Relaxed point defects in SrCa3Se4 (R-3m)

Each is one defect in a periodic cell, named by the atoms that it adds and removes. Nearby atoms may have rearranged, and its site needn't be the most stable one. Unless it was free, the lattice is the bulk crystal's, which may come from another functional.

Ca in place of one Se atom (Ca43Se55Sr14, charge +1, atomic moments summing to 0.3 μB), relaxed in r2SCAN+rVV10:
112
Lattice="-2.1182 -11.0063 0 -10.5908 -3.6688 0 -2.1182 -1.2229 -27.6967" pbc="T T T"
Se -12.71 -12.23 -27.691
Se -8.473 -12.235 -27.682
Se -4.242 -12.228 -27.679
Se -10.589 -8.563 -27.683
Se -6.353 -8.562 -27.683
Se -8.475 -4.891 -27.682
Se -4.231 -4.889 -27.681
Sr -12.71 -14.673 -25.821
Sr -10.593 -11.007 -25.822
Sr -6.357 -11.004 -25.818
Sr -12.707 -7.338 -25.818
Sr -8.473 -7.338 -25.821
Sr -4.235 -7.338 -25.821
Sr -6.355 -3.671 -25.819
Se -10.59 -13.452 -23.962
Se -12.709 -9.783 -23.961
Se -8.474 -9.783 -23.961
Se -4.236 -9.782 -23.961
Se -10.59 -6.113 -23.961
Se -6.354 -6.115 -23.961
Se -4.236 -2.445 -23.961
Ca -12.708 -12.229 -22.292
Ca -8.473 -12.229 -22.29
Ca -10.591 -8.561 -22.291
Ca -6.355 -8.561 -22.291
Ca -8.472 -4.89 -22.291
Ca -4.237 -4.89 -22.291
Ca -2.118 -1.222 -22.29
Se -12.708 -14.674 -20.596
Se -10.591 -11.006 -20.596
Se -6.354 -11.005 -20.595
Se -8.472 -7.337 -20.596
Se -4.236 -7.337 -20.597
Se -6.355 -3.668 -20.595
Se -2.118 -3.669 -20.596
Ca -10.592 -13.451 -18.93
Ca -12.71 -9.784 -18.931
Ca -8.473 -9.783 -18.932
Ca -4.235 -9.781 -18.932
Ca -10.592 -6.117 -18.932
Ca -6.354 -6.115 -18.932
Ca -4.238 -2.444 -18.932
Se -12.707 -12.227 -17.22
Se -8.475 -12.229 -17.219
Se -10.589 -8.563 -17.22
Se -6.35 -8.56 -17.224
Se -8.476 -4.896 -17.224
Se -4.239 -4.887 -17.224
Se -2.118 -1.223 -17.222
Ca -12.704 -14.679 -15.577
Ca -10.592 -11.007 -15.56
Ca -6.355 -10.999 -15.576
Ca -8.469 -7.347 -15.57
Ca -4.232 -7.328 -15.571
Ca -6.368 -3.671 -15.571
Ca -2.124 -3.674 -15.578
Se -4.205 -9.785 -13.853
Se -6.355 -6.117 -13.868
Se -4.248 -2.421 -13.852
Se -10.608 -13.46 -13.838
Se -8.458 -9.793 -13.835
Se -10.611 -6.143 -13.849
Se -2.115 -6.096 -13.834
Ca -12.691 -12.215 -12.18
Ca -8.497 -12.223 -12.188
Ca -10.583 -8.584 -12.18
Ca -6.288 -8.586 -12.232
Ca -8.525 -4.939 -12.24
Ca -4.257 -4.833 -12.238
Ca -2.124 -1.223 -12.244
Se -8.335 -7.446 -10.562
Se -4.203 -7.169 -10.559
Se -6.52 -3.725 -10.571
Se -10.584 -11.01 -10.453
Se -12.817 -14.727 -10.353
Se -6.252 -11.069 -10.35
Se -2.113 -3.556 -10.336
Ca -4.249 -9.265 -8.783
Ca -10.114 -6.359 -8.79
Ca -6.348 -6.108 -8.779
Ca -4.71 -2.693 -8.798
Ca -10.677 -13.452 -8.74
Ca -8.42 -9.859 -8.734
Ca -2.07 -6.055 -8.745
Ca -2.111 -1.25 -8.54
Se -8.554 -12.264 -7.05
Se -10.551 -8.584 -7.061
Se -6.389 -8.493 -7.065
Se -2.121 -8.504 -7.057
Se -8.395 -4.881 -7.07
Se -4.246 -4.922 -7.071
Ca -12.697 -14.688 -5.4
Ca -6.362 -11.007 -5.403
Ca -2.113 -3.678 -5.361
Ca -10.593 -11.008 -5.326
Ca -8.463 -7.323 -5.322
Ca -4.248 -7.328 -5.32
Ca -6.35 -3.679 -5.321
Se -10.603 -13.463 -3.704
Se -8.464 -9.787 -3.711
Se -4.238 -9.803 -3.742
Se -10.601 -6.108 -3.72
Se -6.355 -6.114 -3.676
Se -2.121 -6.108 -3.699
Se -4.222 -2.439 -3.727
Sr -8.471 -12.233 -1.83
Sr -10.586 -8.558 -1.826
Sr -6.348 -8.572 -1.822
Sr -2.125 -8.567 -1.829
Sr -8.482 -4.891 -1.817
Sr -4.232 -4.885 -1.814
Sr -2.118 -1.221 -1.83

Se in place of one Ca atom (Ca95Se129Sr32, charge +2), relaxed in r2SCAN+rVV10:
256
Lattice="-16.9453 0 0 -8.4726 -14.675 0 -8.4726 4.8917 27.6967" pbc="T T T"
Se -21.179 -14.669 -0.001
Se -12.708 -14.669 0
Se -8.471 -14.671 0.001
Se -23.295 -11.003 -0.001
Se -10.591 -11.003 -0.001
Se -19.06 -3.667 -0.001
Se -14.826 -3.667 -0.001
Sr -23.297 -13.448 1.861
Sr -19.061 -13.447 1.86
Sr -14.825 -13.447 1.86
Sr -10.589 -13.448 1.861
Sr -21.178 -9.78 1.86
Sr -16.943 -9.78 1.861
Sr -12.708 -9.78 1.86
Sr -8.47 -9.78 1.859
Sr -19.06 -6.112 1.86
Sr -14.826 -6.112 1.86
Sr -10.588 -6.11 1.859
Sr -6.353 -6.11 1.858
Sr -16.943 -2.443 1.861
Sr -12.707 -2.442 1.859
Sr -8.47 -2.443 1.859
Sr -4.234 -2.442 1.859
Se -25.415 -12.227 3.73
Se -21.177 -12.225 3.731
Se -16.943 -12.227 3.732
Se -12.708 -12.225 3.731
Se -23.295 -8.557 3.728
Se -19.062 -8.556 3.732
Se -14.823 -8.556 3.732
Se -10.59 -8.557 3.728
Se -21.178 -4.89 3.728
Se -16.943 -4.89 3.731
Se -12.707 -4.89 3.728
Se -8.47 -4.888 3.727
Se -19.06 -1.219 3.73
Se -14.825 -1.219 3.729
Se -10.587 -1.218 3.728
Se -6.353 -1.218 3.728
Ca -23.297 -11.002 5.399
Ca -19.059 -11.002 5.403
Ca -14.826 -11.002 5.403
Ca -10.588 -11.002 5.399
Ca -21.178 -7.335 5.402
Ca -16.943 -7.336 5.403
Ca -12.707 -7.335 5.402
Ca -8.47 -7.335 5.397
Ca -19.061 -3.666 5.399
Ca -14.824 -3.666 5.399
Ca -10.588 -3.665 5.397
Ca -6.351 -3.665 5.397
Ca -16.943 0.003 5.401
Ca -12.706 0.003 5.399
Ca -8.47 0.004 5.402
Ca -4.234 0.003 5.399
Se -25.415 -9.78 7.102
Se -21.181 -9.784 7.105
Se -16.943 -9.78 7.103
Se -12.705 -9.784 7.106
Se -23.296 -6.112 7.097
Se -19.058 -6.108 7.105
Se -14.827 -6.108 7.105
Se -10.589 -6.112 7.097
Se -21.179 -2.443 7.103
Se -16.943 -2.447 7.105
Se -12.706 -2.443 7.102
Se -8.47 -2.442 7.097
Se -19.064 1.228 7.105
Se -14.821 1.228 7.105
Se -10.592 1.226 7.105
Se -6.347 1.226 7.106
Ca -25.416 -12.229 8.768
Ca -21.179 -12.225 8.777
Ca -16.943 -12.225 8.775
Ca -12.708 -12.226 8.778
Ca -23.295 -8.554 8.767
Ca -19.061 -8.557 8.774
Ca -14.826 -8.557 8.775
Ca -10.592 -8.554 8.767
Ca -21.18 -4.893 8.766
Ca -16.943 -4.889 8.778
Ca -12.706 -4.893 8.766
Ca -8.47 -4.889 8.751
Ca -19.059 -1.218 8.768
Ca -14.827 -1.218 8.768
Ca -10.584 -1.219 8.767
Ca -6.356 -1.219 8.767
Se -27.514 -11.003 10.499
Se -23.317 -11.002 10.499
Se -19.064 -11.003 10.477
Se -14.822 -11.004 10.477
Se -25.416 -7.323 10.465
Se -21.182 -7.332 10.477
Se -16.943 -7.331 10.477
Se -12.704 -7.332 10.478
Se -23.308 -3.671 10.465
Se -10.577 -3.671 10.465
Se -19.071 -3.647 10.5
Se -14.815 -3.647 10.5
Se -21.169 -0.014 10.5
Se -16.943 0.004 10.488
Se -12.717 -0.013 10.5
Se -8.47 0.001 10.478
Ca -25.416 -9.715 12.115
Ca -23.299 -6.11 12.148
Ca -10.587 -6.11 12.149
Ca -21.238 -2.476 12.112
Ca -16.943 -2.458 12.129
Ca -12.648 -2.475 12.113
Ca -8.47 -2.443 12.149
Ca -19.075 1.236 12.129
Ca -14.811 1.236 12.129
Ca -21.173 -9.779 12.15
Ca -16.943 -9.779 12.151
Ca -12.713 -9.779 12.15
Ca -19.058 -6.116 12.15
Ca -14.828 -6.116 12.15
Ca -10.585 1.232 12.15
Ca -6.355 1.233 12.15
Se -27.521 -8.571 13.846
Se -23.31 -8.571 13.846
Se -21.173 -4.869 13.846
Se -12.713 -4.869 13.846
Se -8.47 -4.888 13.846
Se -23.278 -1.222 13.846
Se -10.608 -1.222 13.847
Se -19.066 -8.553 13.852
Se -14.819 -8.553 13.852
Se -16.943 -4.873 13.857
Se -21.167 2.443 13.856
Se -12.718 2.443 13.856
Se -8.47 2.444 13.852
Se -18.883 -1.116 13.985
Se -15.002 -1.115 13.984
Se -16.941 2.248 13.981
Ca -27.546 -10.979 15.535
Ca -23.283 -10.978 15.535
Ca -19.056 -11 15.53
Ca -14.828 -10.999 15.53
Ca -25.415 -7.328 15.541
Ca -21.18 -7.334 15.536
Ca -16.942 -7.339 15.53
Ca -12.706 -7.333 15.535
Ca -23.302 -3.668 15.542
Ca -19.076 -3.69 15.536
Ca -14.811 -3.688 15.536
Ca -10.583 -3.668 15.542
Ca -21.208 0.004 15.537
Se -16.943 0.001 15.535
Ca -12.678 0.005 15.537
Ca -8.47 0.004 15.536
Se -16.945 -2.233 17.087
Se -18.886 1.123 17.089
Se -15 1.125 17.088
Se -25.416 -9.794 17.214
Se -21.187 -9.798 17.225
Se -16.943 -9.78 17.224
Se -12.698 -9.798 17.225
Se -23.293 -6.114 17.219
Se -19.048 -6.095 17.225
Se -14.838 -6.095 17.225
Se -10.593 -6.114 17.219
Se -21.167 -2.435 17.215
Se -12.72 -2.434 17.215
Se -8.47 -2.437 17.219
Se -10.608 1.229 17.225
Se -6.332 1.229 17.225
Ca -27.53 -8.552 18.919
Ca -23.302 -8.552 18.919
Ca -19.061 -8.557 18.92
Ca -14.825 -8.557 18.92
Ca -25.416 -4.888 18.919
Ca -21.186 -4.888 18.919
Ca -12.7 -4.888 18.919
Ca -23.3 -1.226 18.919
Ca -19.076 -1.226 18.943
Ca -14.812 -1.226 18.942
Ca -10.586 -1.226 18.919
Ca -8.471 2.45 18.92
Ca -16.944 2.464 18.942
Ca -16.942 -4.954 18.96
Ca -21.234 2.482 18.959
Ca -12.652 2.481 18.959
Se -27.542 -11.019 20.572
Se -23.29 -11.02 20.572
Se -19.052 -10.997 20.605
Se -14.835 -10.997 20.606
Se -25.416 -7.336 20.594
Se -21.179 -7.335 20.593
Se -16.944 -7.345 20.606
Se -12.709 -7.334 20.593
Se -23.296 -3.664 20.594
Se -19.042 -3.664 20.572
Se -14.845 -3.663 20.571
Se -10.592 -3.664 20.594
Se -21.17 0.02 20.573
Se -16.944 0.004 20.584
Se -12.718 0.02 20.572
Se -8.471 0.006 20.593
Ca -29.653 -9.774 22.305
Ca -25.416 -9.777 22.294
Ca -21.179 -9.775 22.305
Ca -16.944 -9.779 22.319
Ca -27.533 -6.11 22.297
Ca -23.299 -6.11 22.297
Ca -19.066 -6.113 22.304
Ca -14.822 -6.113 22.305
Ca -25.416 -2.443 22.297
Ca -21.181 -2.443 22.294
Ca -16.944 -2.439 22.303
Ca -12.705 -2.443 22.294
Ca -23.302 1.225 22.305
Ca -19.059 1.226 22.303
Ca -14.828 1.226 22.303
Ca -10.585 1.225 22.305
Se -27.531 -8.559 23.96
Se -23.301 -8.559 23.96
Se -19.063 -8.556 23.97
Se -14.825 -8.556 23.97
Se -25.416 -4.888 23.962
Se -21.179 -4.884 23.96
Se -16.944 -4.887 23.962
Se -12.708 -4.884 23.96
Se -23.294 -1.22 23.96
Se -19.065 -1.221 23.96
Se -14.821 -1.221 23.96
Se -10.593 -1.22 23.96
Se -21.179 2.45 23.963
Se -12.708 2.45 23.962
Se -8.471 2.449 23.97
Se -16.943 2.454 23.96
Sr -29.651 -7.333 25.843
Sr -25.416 -7.332 25.841
Sr -21.181 -7.333 25.843
Sr -16.944 -7.331 25.848
Sr -27.532 -3.666 25.841
Sr -23.299 -3.666 25.841
Sr -19.06 -3.666 25.844
Sr -14.827 -3.666 25.844
Sr -25.416 0.002 25.843
Sr -21.18 0.006 25.844
Sr -16.943 0.004 25.842
Sr -12.706 0.006 25.844
Sr -23.296 3.672 25.848
Sr -19.064 3.672 25.844
Sr -14.823 3.672 25.844
Sr -10.591 3.672 25.848
Se -25.416 -9.779 27.694
Se -27.534 -6.111 27.693
Se -23.297 -6.111 27.693
Se -25.416 -2.442 27.693
Se -21.18 -2.442 27.694
Se -16.943 -2.441 27.694
Se -12.706 -2.443 27.693
Se -19.061 1.226 27.694
Se -14.826 1.226 27.694

One Ca vacancy (Ca95Se128Sr32, charge -2), relaxed in r2SCAN+rVV10:
255
Lattice="-16.9453 0 0 -8.4726 -14.675 0 -8.4726 4.8917 27.6967" pbc="T T T"
Se -19.062 -11.007 0.002
Se -14.826 -11.007 0.002
Se -10.589 -11.006 -0.001
Se -6.354 -11.006 -0.001
Se -16.944 -7.339 0.002
Se -12.707 -7.338 0.001
Se -8.472 -7.338 0
Se -4.236 -7.338 0.001
Se -14.825 -3.67 -0.001
Se -10.59 -3.67 0.001
Se -6.353 -3.67 0
Se -2.118 -3.67 -0.001
Se -12.707 -0.002 -0.001
Se -8.472 -0.002 0.001
Se -4.236 -0.002 -0.001
Se 0.001 -0.001 -0.002
Sr -23.299 -13.454 1.858
Sr -19.062 -13.454 1.859
Sr -14.825 -13.454 1.859
Sr -10.589 -13.454 1.858
Sr -21.181 -9.784 1.859
Sr -16.944 -9.785 1.859
Sr -12.706 -9.784 1.86
Sr -8.471 -9.784 1.859
Sr -19.063 -6.115 1.859
Sr -14.825 -6.115 1.859
Sr -10.589 -6.116 1.86
Sr -6.353 -6.116 1.86
Sr -16.944 -2.447 1.858
Sr -12.707 -2.447 1.859
Sr -8.471 -2.447 1.86
Sr -4.235 -2.447 1.859
Se -25.416 -12.23 3.723
Se -21.181 -12.231 3.722
Se -16.944 -12.229 3.722
Se -12.706 -12.231 3.722
Se -23.299 -8.563 3.724
Se -19.06 -8.563 3.722
Se -14.827 -8.563 3.722
Se -10.588 -8.563 3.724
Se -21.179 -4.892 3.724
Se -16.944 -4.892 3.722
Se -12.708 -4.892 3.724
Se -8.471 -4.893 3.724
Se -19.062 -1.225 3.723
Se -14.825 -1.224 3.723
Se -10.59 -1.224 3.724
Se -6.351 -1.225 3.724
Ca -23.298 -11.01 5.417
Ca -19.063 -11.009 5.413
Ca -14.823 -11.009 5.413
Ca -10.588 -11.01 5.417
Ca -21.179 -7.339 5.413
Ca -16.943 -7.337 5.413
Ca -12.708 -7.339 5.413
Ca -8.47 -7.339 5.416
Ca -19.059 -3.669 5.417
Ca -14.827 -3.669 5.417
Ca -10.589 -3.67 5.416
Ca -6.352 -3.67 5.416
Ca -16.943 -0.001 5.417
Ca -12.709 0 5.417
Ca -8.471 -0.001 5.413
Ca -4.232 0 5.417
Se -25.416 -9.785 7.09
Se -21.178 -9.783 7.088
Se -16.944 -9.784 7.088
Se -12.709 -9.784 7.088
Se -23.295 -6.117 7.09
Se -19.062 -6.118 7.088
Se -14.826 -6.118 7.088
Se -10.592 -6.117 7.09
Se -21.18 -2.447 7.09
Se -16.944 -2.445 7.09
Se -12.708 -2.447 7.09
Se -8.471 -2.444 7.09
Se -19.06 1.22 7.09
Se -14.828 1.22 7.09
Se -10.587 1.223 7.088
Se -6.355 1.223 7.088
Ca -25.417 -12.23 8.813
Ca -21.186 -12.233 8.801
Ca -16.944 -12.23 8.796
Ca -12.702 -12.233 8.801
Ca -23.299 -8.567 8.799
Ca -19.062 -8.561 8.796
Ca -14.826 -8.561 8.795
Ca -10.589 -8.567 8.799
Ca -21.176 -4.889 8.8
Ca -16.944 -4.886 8.802
Ca -12.713 -4.889 8.799
Ca -8.472 -4.892 8.793
Ca -19.062 -1.224 8.813
Ca -14.826 -1.224 8.812
Ca -10.595 -1.221 8.799
Ca -6.348 -1.221 8.799
Se -27.545 -11.008 10.459
Se -23.288 -11.008 10.459
Se -19.061 -11.006 10.467
Se -14.828 -11.006 10.466
Se -25.417 -7.33 10.462
Se -21.179 -7.339 10.466
Se -16.944 -7.34 10.466
Se -12.709 -7.339 10.465
Se -23.306 -3.674 10.462
Se -19.056 -3.678 10.459
Se -14.832 -3.678 10.459
Se -10.583 -3.674 10.462
Se -21.185 0.008 10.459
Se -16.944 -0.001 10.461
Se -12.703 0.008 10.459
Se -8.472 0.001 10.465
Ca -25.417 -9.787 12.17
Ca -21.192 -9.789 12.173
Ca -16.944 -9.784 12.168
Ca -12.696 -9.789 12.172
Ca -23.295 -6.117 12.173
Ca -19.063 -6.103 12.173
Ca -14.824 -6.103 12.173
Ca -10.593 -6.118 12.173
Ca -21.178 -2.445 12.17
Ca -12.71 -2.445 12.17
Ca -8.471 -2.443 12.173
Ca -14.874 1.193 12.249
Ca -10.599 1.215 12.173
Ca -6.343 1.215 12.172
Ca -16.942 -2.391 12.25
Ca -19.011 1.193 12.25
Se -21.168 -12.224 13.842
Se -16.944 -12.227 13.844
Se -12.719 -12.224 13.842
Se -25.416 -12.142 13.799
Se -19.059 -8.563 13.844
Se -14.828 -8.563 13.844
Se -25.417 -4.893 13.848
Se -16.943 -4.906 13.842
Se -19.138 -1.269 13.799
Se -14.748 -1.269 13.799
Se -23.291 -8.552 13.851
Se -10.597 -8.552 13.851
Se -21.185 -4.904 13.851
Se -12.702 -4.904 13.851
Se -10.577 -1.222 13.851
Se -6.365 -1.222 13.851
Ca -27.496 -11.073 15.538
Ca -23.336 -11.073 15.538
Ca -19.07 -11.013 15.542
Ca -14.816 -11.013 15.542
Ca -25.416 -7.349 15.534
Ca -21.179 -7.339 15.538
Ca -16.943 -7.329 15.542
Ca -12.707 -7.339 15.538
Ca -23.289 -3.665 15.534
Ca -10.598 -3.665 15.534
Ca -19.024 -3.604 15.538
Ca -14.862 -3.604 15.538
Ca -21.104 -0.002 15.538
Ca -12.783 -0.002 15.538
Ca -8.471 -0.001 15.538
Se -25.416 -9.771 17.233
Se -21.175 -9.773 17.224
Se -16.943 -9.785 17.227
Se -12.712 -9.773 17.224
Se -23.301 -6.114 17.231
Se -19.069 -6.126 17.224
Se -14.817 -6.126 17.224
Se -10.586 -6.114 17.231
Se -21.192 -2.454 17.233
Se -12.695 -2.454 17.234
Se -8.471 -2.451 17.231
Se -10.576 1.22 17.224
Se -6.365 1.219 17.224
Se -16.943 -2.535 17.276
Se -19.138 1.266 17.276
Se -14.749 1.266 17.276
Ca -19.012 -1.196 18.824
Ca -14.874 -1.196 18.824
Ca -16.944 2.387 18.824
Ca -27.536 -8.573 18.901
Ca -23.296 -8.573 18.901
Ca -19.065 -8.56 18.901
Ca -14.822 -8.56 18.901
Ca -25.416 -4.893 18.906
Ca -21.169 -4.889 18.901
Ca -16.943 -4.89 18.904
Ca -12.718 -4.889 18.902
Ca -23.289 -1.218 18.902
Ca -10.598 -1.217 18.902
Ca -21.177 2.443 18.904
Ca -12.71 2.443 18.903
Ca -8.471 2.44 18.901
Se -27.529 -10.998 20.615
Se -23.305 -10.998 20.614
Se -19.055 -11.003 20.612
Se -14.833 -11.003 20.612
Se -25.417 -7.336 20.608
Se -21.182 -7.338 20.608
Se -16.944 -7.346 20.612
Se -12.706 -7.338 20.608
Se -23.3 -3.671 20.608
Se -19.073 -3.669 20.614
Se -14.816 -3.669 20.615
Se -10.588 -3.671 20.608
Se -21.185 -0.01 20.615
Se -16.944 -0.001 20.613
Se -12.703 -0.01 20.615
Se -8.471 -0.003 20.608
Ca -29.649 -9.787 22.276
Ca -25.417 -9.791 22.274
Ca -21.186 -9.787 22.275
Ca -16.945 -9.784 22.282
Ca -27.535 -6.115 22.28
Ca -23.299 -6.115 22.28
Ca -19.062 -6.11 22.275
Ca -14.827 -6.109 22.276
Ca -25.417 -2.447 22.28
Ca -21.175 -2.443 22.274
Ca -16.945 -2.447 22.262
Ca -12.715 -2.443 22.274
Ca -23.294 1.22 22.276
Ca -19.063 1.223 22.262
Ca -14.827 1.223 22.262
Ca -10.596 1.22 22.276
Se -27.535 -8.558 23.977
Se -23.299 -8.559 23.977
Se -19.066 -8.559 23.975
Se -14.824 -8.559 23.975
Se -25.417 -4.892 23.977
Se -21.183 -4.893 23.977
Se -16.945 -4.892 23.975
Se -12.706 -4.893 23.977
Se -23.301 -1.225 23.977
Se -19.061 -1.222 23.974
Se -14.829 -1.222 23.974
Se -10.588 -1.225 23.977
Se -21.181 2.445 23.975
Se -16.945 2.443 23.974
Se -12.709 2.445 23.975
Se -8.472 2.442 23.975
Sr -29.653 -7.338 25.829
Sr -25.417 -7.34 25.83
Sr -21.181 -7.338 25.829
Sr -16.945 -7.339 25.826
Sr -27.537 -3.669 25.83
Sr -23.297 -3.669 25.83
Sr -19.063 -3.667 25.825
Sr -14.826 -3.667 25.825
Sr -25.417 -0.002 25.829
Sr -21.179 -0.002 25.825
Sr -16.945 -0.001 25.825
Sr -12.711 -0.002 25.825
Sr -23.3 3.668 25.826
Sr -19.06 3.667 25.825
Sr -14.829 3.667 25.825
Sr -10.589 3.668 25.826
